Relaxed structures from a DFT study of HI adsorbed on Si-terminated CoSi2(111) precovered with 7.2 I per nm²

They can include metastable forms and reference structures, such as a clean host or a free molecule. Learned potentials proposed many of the starting structures, and made any amorphous part.

A slab (Co36HI9Si72), relaxed in rev-vdW-DF2 with the first 54 atoms held:
118
Lattice="11.3475 0 0 -5.6737 9.8272 0 0 0 30" pbc="T T F"
Si 0 2.184 6
Si 3.783 2.184 6
Si 7.565 2.184 6
Si -1.891 5.46 6
Si 1.891 5.46 6
Si 5.674 5.46 6
Si -3.782 8.735 6
Si 0 8.735 6
Si 3.783 8.735 6
Co 1.891 1.092 6.772
Co 5.674 1.092 6.772
Co 9.456 1.092 6.772
Co 0 4.368 6.772
Co 3.783 4.368 6.772
Co 7.565 4.368 6.772
Co -1.891 7.643 6.772
Co 1.891 7.643 6.772
Co 5.674 7.643 6.772
Si 0 0 7.544
Si 3.783 0 7.544
Si 7.565 0 7.544
Si -1.891 3.276 7.544
Si 1.891 3.276 7.544
Si 5.674 3.276 7.544
Si -3.783 6.552 7.544
Si 0 6.552 7.544
Si 3.783 6.552 7.544
Si 1.891 1.092 9.088
Si 5.674 1.092 9.088
Si 9.456 1.092 9.088
Si 0 4.368 9.088
Si 3.783 4.368 9.088
Si 7.565 4.368 9.088
Si -1.891 7.643 9.088
Si 1.891 7.643 9.088
Si 5.674 7.643 9.088
Co 0 0 9.861
Co 3.783 0 9.861
Co 7.565 0 9.861
Co -1.891 3.276 9.861
Co 1.891 3.276 9.861
Co 5.674 3.276 9.861
Co -3.783 6.552 9.861
Co 0 6.552 9.861
Co 3.783 6.552 9.861
Si 0 2.184 10.633
Si 3.783 2.184 10.633
Si 7.565 2.184 10.633
Si -1.891 5.46 10.633
Si 1.891 5.46 10.633
Si 5.674 5.46 10.633
Si -3.782 8.735 10.633
Si 0 8.735 10.633
Si 3.783 8.735 10.633
Si 3.765 0.014 12.171
Si 7.565 0.013 12.167
Si 11.329 0.011 12.168
Si 1.877 3.284 12.171
Si 5.654 3.287 12.171
Si 9.445 3.27 12.167
Si -0.009 6.557 12.171
Si 3.768 6.559 12.171
Si 7.544 6.56 12.171
Co -1.906 5.452 12.935
Co -0.001 8.751 12.935
Co -0.009 2.188 12.978
Co 3.765 2.192 12.976
Co 7.55 2.192 12.971
Co 1.877 5.468 12.971
Co 5.658 5.471 12.976
Co -3.805 8.748 12.956
Co 3.774 8.741 12.978
Si -1.9 7.649 13.65
Si 1.877 1.098 13.722
Si 5.657 1.101 13.701
Si 9.442 1.1 13.71
Si -0.015 4.375 13.702
Si 3.764 4.378 13.719
Si 7.548 4.378 13.701
Si 1.878 7.652 13.703
Si 5.662 7.653 13.722
Si -0.002 2.186 15.239
Si 3.763 2.175 15.241
Si 7.548 2.193 15.23
Si -1.908 5.463 15.189
Si 1.847 5.485 15.238
Si 5.672 5.481 15.241
Si -3.793 8.741 15.215
Si -0.012 8.748 15.189
Si 3.78 8.736 15.239
Co -1.904 7.651 15.966
Co 1.859 1.106 16.111
Co 5.621 1.117 16.07
Co 9.413 1.117 16.08
Co -0.056 4.399 16.072
Co 3.727 4.4 16.074
Co 7.517 4.401 16.07
Co 1.836 7.676 16.072
Co 5.645 7.664 16.111
Si 7.529 0.019 16.521
Si 1.853 3.296 16.549
Si 5.64 3.295 16.526
Si 9.421 3.297 16.52
Si 3.746 6.574 16.549
Si 11.322 0.014 16.558
Si -3.733 6.593 16.579
Si -0.098 6.608 16.566
Si -1.903 9.763 16.579
I 2.491 0.712 18.699
I 6.219 0.674 18.658
I 10.035 0.758 18.69
I 4.39 4.017 18.677
I 0.572 4.077 18.683
I 8.2 4.104 18.657
I 2.429 7.293 18.684
I 6.303 7.314 18.699
H -1.365 7.341 18.894
I -1.324 7.314 20.564

A slab (Co36HI9Si72), relaxed in rev-vdW-DF2 with the first 54 atoms held:
118
Lattice="11.3475 0 0 -5.6737 9.8272 0 0 0 30" pbc="T T F"
Si 0 2.184 6
Si 3.783 2.184 6
Si 7.565 2.184 6
Si -1.891 5.46 6
Si 1.891 5.46 6
Si 5.674 5.46 6
Si -3.782 8.735 6
Si 0 8.735 6
Si 3.783 8.735 6
Co 1.891 1.092 6.772
Co 5.674 1.092 6.772
Co 9.456 1.092 6.772
Co 0 4.368 6.772
Co 3.783 4.368 6.772
Co 7.565 4.368 6.772
Co -1.891 7.643 6.772
Co 1.891 7.643 6.772
Co 5.674 7.643 6.772
Si 0 0 7.544
Si 3.783 0 7.544
Si 7.565 0 7.544
Si -1.891 3.276 7.544
Si 1.891 3.276 7.544
Si 5.674 3.276 7.544
Si -3.783 6.552 7.544
Si 0 6.552 7.544
Si 3.783 6.552 7.544
Si 1.891 1.092 9.088
Si 5.674 1.092 9.088
Si 9.456 1.092 9.088
Si 0 4.368 9.088
Si 3.783 4.368 9.088
Si 7.565 4.368 9.088
Si -1.891 7.643 9.088
Si 1.891 7.643 9.088
Si 5.674 7.643 9.088
Co 0 0 9.861
Co 3.783 0 9.861
Co 7.565 0 9.861
Co -1.891 3.276 9.861
Co 1.891 3.276 9.861
Co 5.674 3.276 9.861
Co -3.783 6.552 9.861
Co 0 6.552 9.861
Co 3.783 6.552 9.861
Si 0 2.184 10.633
Si 3.783 2.184 10.633
Si 7.565 2.184 10.633
Si -1.891 5.46 10.633
Si 1.891 5.46 10.633
Si 5.674 5.46 10.633
Si -3.782 8.735 10.633
Si 0 8.735 10.633
Si 3.783 8.735 10.633
Si 3.765 0.014 12.17
Si 7.567 0.014 12.167
Si 11.327 0.012 12.166
Si 1.878 3.284 12.171
Si 5.654 3.287 12.171
Si 9.446 3.266 12.167
Si -0.008 6.556 12.171
Si 3.769 6.559 12.171
Si 7.544 6.56 12.17
Co -1.905 5.449 12.932
Co 0.002 8.752 12.931
Co -0.008 2.187 12.982
Co 3.766 2.191 12.978
Co 7.55 2.193 12.974
Co 1.877 5.468 12.971
Co 5.66 5.47 12.977
Co 3.775 8.742 12.98
Co -3.809 8.751 12.955
Si -1.9 7.649 13.634
Si 1.878 1.098 13.723
Si 5.657 1.101 13.702
Si 9.442 1.1 13.713
Si -0.014 4.374 13.704
Si 3.765 4.379 13.719
Si 7.55 4.378 13.702
Si 1.879 7.652 13.703
Si 5.661 7.652 13.722
Si -0.001 2.186 15.244
Si 3.766 2.173 15.243
Si 7.55 2.193 15.234
Si -1.906 5.461 15.187
Si 1.847 5.486 15.238
Si 5.676 5.482 15.241
Si -3.796 8.743 15.213
Si -0.009 8.748 15.185
Si 3.781 8.736 15.241
Co -1.904 7.651 15.934
Co 1.866 1.105 16.116
Co 5.622 1.113 16.075
Co 9.413 1.117 16.084
Co -0.053 4.399 16.076
Co 3.729 4.401 16.073
Co 7.522 4.402 16.075
Co 1.837 7.676 16.074
Co 5.647 7.663 16.113
Si 7.529 0.018 16.525
Si 1.857 3.297 16.55
Si 5.644 3.294 16.523
Si 9.424 3.298 16.528
Si 3.746 6.573 16.549
Si 11.325 0.014 16.562
Si -3.725 6.598 16.58
Si -0.105 6.612 16.564
Si -1.9 9.754 16.576
I 2.492 0.681 18.738
I 6.219 0.667 18.668
I 10.034 0.755 18.689
I 4.387 4.019 18.66
I 0.573 4.071 18.692
I 8.206 4.111 18.673
I 2.423 7.294 18.689
I 6.308 7.302 18.712
H 3.742 1.645 20.911
I 4.486 2.099 22.305

A slab (Co36HI9Si72), relaxed in rev-vdW-DF2 with the first 54 atoms held:
118
Lattice="11.3475 0 0 -5.6737 9.8272 0 0 0 30" pbc="T T F"
Si 0 2.184 6
Si 3.783 2.184 6
Si 7.565 2.184 6
Si -1.891 5.46 6
Si 1.891 5.46 6
Si 5.674 5.46 6
Si -3.782 8.735 6
Si 0 8.735 6
Si 3.783 8.735 6
Co 1.891 1.092 6.772
Co 5.674 1.092 6.772
Co 9.456 1.092 6.772
Co 0 4.368 6.772
Co 3.783 4.368 6.772
Co 7.565 4.368 6.772
Co -1.891 7.643 6.772
Co 1.891 7.643 6.772
Co 5.674 7.643 6.772
Si 0 0 7.544
Si 3.783 0 7.544
Si 7.565 0 7.544
Si -1.891 3.276 7.544
Si 1.891 3.276 7.544
Si 5.674 3.276 7.544
Si -3.783 6.552 7.544
Si 0 6.552 7.544
Si 3.783 6.552 7.544
Si 1.891 1.092 9.088
Si 5.674 1.092 9.088
Si 9.456 1.092 9.088
Si 0 4.368 9.088
Si 3.783 4.368 9.088
Si 7.565 4.368 9.088
Si -1.891 7.643 9.088
Si 1.891 7.643 9.088
Si 5.674 7.643 9.088
Co 0 0 9.861
Co 3.783 0 9.861
Co 7.565 0 9.861
Co -1.891 3.276 9.861
Co 1.891 3.276 9.861
Co 5.674 3.276 9.861
Co -3.783 6.552 9.861
Co 0 6.552 9.861
Co 3.783 6.552 9.861
Si 0 2.184 10.633
Si 3.783 2.184 10.633
Si 7.565 2.184 10.633
Si -1.891 5.46 10.633
Si 1.891 5.46 10.633
Si 5.674 5.46 10.633
Si -3.782 8.735 10.633
Si 0 8.735 10.633
Si 3.783 8.735 10.633
Si 7.558 0.005 12.17
Si 11.341 0.005 12.17
Si 1.88 3.273 12.169
Si 5.67 3.272 12.169
Si 9.449 3.273 12.171
Si -3.776 6.566 12.166
Si -0.02 6.566 12.165
Si 3.776 6.561 12.169
Si -1.898 9.823 12.165
Co 1.868 5.47 12.935
Co 5.683 5.47 12.933
Co -0.005 2.186 12.981
Co 3.775 2.172 12.951
Co 7.556 2.185 12.981
Co -1.897 5.461 12.978
Co -3.787 8.744 12.981
Co -0.008 8.744 12.981
Co 3.776 8.738 12.972
Si 3.776 4.377 13.636
Si 1.884 1.1 13.722
Si 5.663 1.101 13.722
Si 9.447 1.095 13.719
Si -0.009 4.372 13.708
Si 7.556 4.372 13.704
Si -1.899 7.649 13.714
Si 1.882 7.652 13.704
Si 5.667 7.651 13.702
Si 0.002 2.216 15.246
Si 3.765 2.21 15.209
Si 7.529 2.216 15.245
Si -1.908 5.481 15.238
Si 1.868 5.486 15.188
Si 5.662 5.484 15.187
Si 3.766 8.724 15.239
Si -3.799 8.773 15.242
Si -0.016 8.775 15.242
Co 3.764 4.393 15.935
Co 1.878 1.1 16.116
Co 5.651 1.103 16.113
Co 9.439 1.073 16.072
Co -0.009 4.356 16.084
Co 7.54 4.354 16.075
Co -1.907 7.635 16.087
Co 1.874 7.622 16.077
Co 5.655 7.621 16.073
Si 7.546 0.003 16.55
Si 9.439 3.282 16.532
Si -0.014 6.554 16.529
Si 7.545 6.553 16.527
Si 5.657 9.826 16.549
Si 3.766 0.014 16.563
Si 1.944 3.342 16.58
Si 5.587 3.346 16.581
Si 3.765 6.468 16.57
I 1.898 1.837 18.703
I 9.436 1.842 18.681
I 5.615 1.859 18.708
I 0.09 5.096 18.689
I 7.453 5.098 18.674
I 1.897 8.348 18.689
I 5.611 8.326 18.69
I -1.913 8.355 18.695
I 3.478 5.097 20.718
H 4.66 5.22 21.838

A slab (Co36HI9Si72), relaxed in rev-vdW-DF2 with the first 54 atoms held:
118
Lattice="11.3475 0 0 -5.6737 9.8272 0 0 0 30" pbc="T T F"
Si 0 2.184 6
Si 3.783 2.184 6
Si 7.565 2.184 6
Si -1.891 5.46 6
Si 1.891 5.46 6
Si 5.674 5.46 6
Si -3.782 8.735 6
Si 0 8.735 6
Si 3.783 8.735 6
Co 1.891 1.092 6.772
Co 5.674 1.092 6.772
Co 9.456 1.092 6.772
Co 0 4.368 6.772
Co 3.783 4.368 6.772
Co 7.565 4.368 6.772
Co -1.891 7.643 6.772
Co 1.891 7.643 6.772
Co 5.674 7.643 6.772
Si 0 0 7.544
Si 3.783 0 7.544
Si 7.565 0 7.544
Si -1.891 3.276 7.544
Si 1.891 3.276 7.544
Si 5.674 3.276 7.544
Si -3.783 6.552 7.544
Si 0 6.552 7.544
Si 3.783 6.552 7.544
Si 1.891 1.092 9.088
Si 5.674 1.092 9.088
Si 9.456 1.092 9.088
Si 0 4.368 9.088
Si 3.783 4.368 9.088
Si 7.565 4.368 9.088
Si -1.891 7.643 9.088
Si 1.891 7.643 9.088
Si 5.674 7.643 9.088
Co 0 0 9.861
Co 3.783 0 9.861
Co 7.565 0 9.861
Co -1.891 3.276 9.861
Co 1.891 3.276 9.861
Co 5.674 3.276 9.861
Co -3.783 6.552 9.861
Co 0 6.552 9.861
Co 3.783 6.552 9.861
Si 0 2.184 10.633
Si 3.783 2.184 10.633
Si 7.565 2.184 10.633
Si -1.891 5.46 10.633
Si 1.891 5.46 10.633
Si 5.674 5.46 10.633
Si -3.782 8.735 10.633
Si 0 8.735 10.633
Si 3.783 8.735 10.633
Si 3.764 0.014 12.17
Si 7.568 0.014 12.167
Si 11.327 0.012 12.166
Si 1.878 3.283 12.171
Si 5.654 3.287 12.171
Si 9.445 3.266 12.166
Si -0.008 6.556 12.171
Si 3.769 6.559 12.171
Si 7.544 6.56 12.17
Co -1.905 5.449 12.931
Co 0.002 8.752 12.931
Co -0.01 2.188 12.981
Co 3.766 2.191 12.977
Co 7.55 2.192 12.975
Co 1.877 5.468 12.97
Co 5.66 5.471 12.979
Co 3.776 8.741 12.982
Co -3.809 8.751 12.954
Si -1.901 7.648 13.634
Si 1.877 1.099 13.723
Si 5.657 1.1 13.702
Si 9.442 1.1 13.714
Si -0.014 4.374 13.703
Si 3.764 4.377 13.717
Si 7.549 4.377 13.702
Si 1.878 7.652 13.702
Si 5.662 7.652 13.725
Si -0.003 2.186 15.242
Si 3.765 2.171 15.242
Si 7.549 2.192 15.236
Si -1.907 5.461 15.185
Si 1.847 5.485 15.236
Si 5.674 5.48 15.244
Si -3.796 8.745 15.213
Si -0.01 8.748 15.185
Si 3.781 8.736 15.243
Co -1.906 7.651 15.935
Co 1.861 1.106 16.114
Co 5.622 1.111 16.075
Co 9.412 1.117 16.087
Co -0.055 4.4 16.077
Co 3.727 4.398 16.069
Co 7.521 4.401 16.075
Co 1.837 7.675 16.073
Co 5.65 7.662 16.121
Si 7.529 0.017 16.526
Si 1.855 3.297 16.547
Si 5.642 3.292 16.525
Si 9.423 3.298 16.528
Si 3.747 6.571 16.547
Si 11.324 0.015 16.564
Si -3.724 6.594 16.57
Si -0.105 6.613 16.562
Si -1.903 9.754 16.58
I 2.504 0.718 18.711
I 6.216 0.664 18.673
I 10.034 0.759 18.693
I 4.395 4.019 18.667
I 0.573 4.08 18.689
I 8.207 4.119 18.674
I 2.419 7.298 18.677
I 6.335 7.334 18.733
H 4.992 6.418 20.877
I 4.211 6.069 22.281
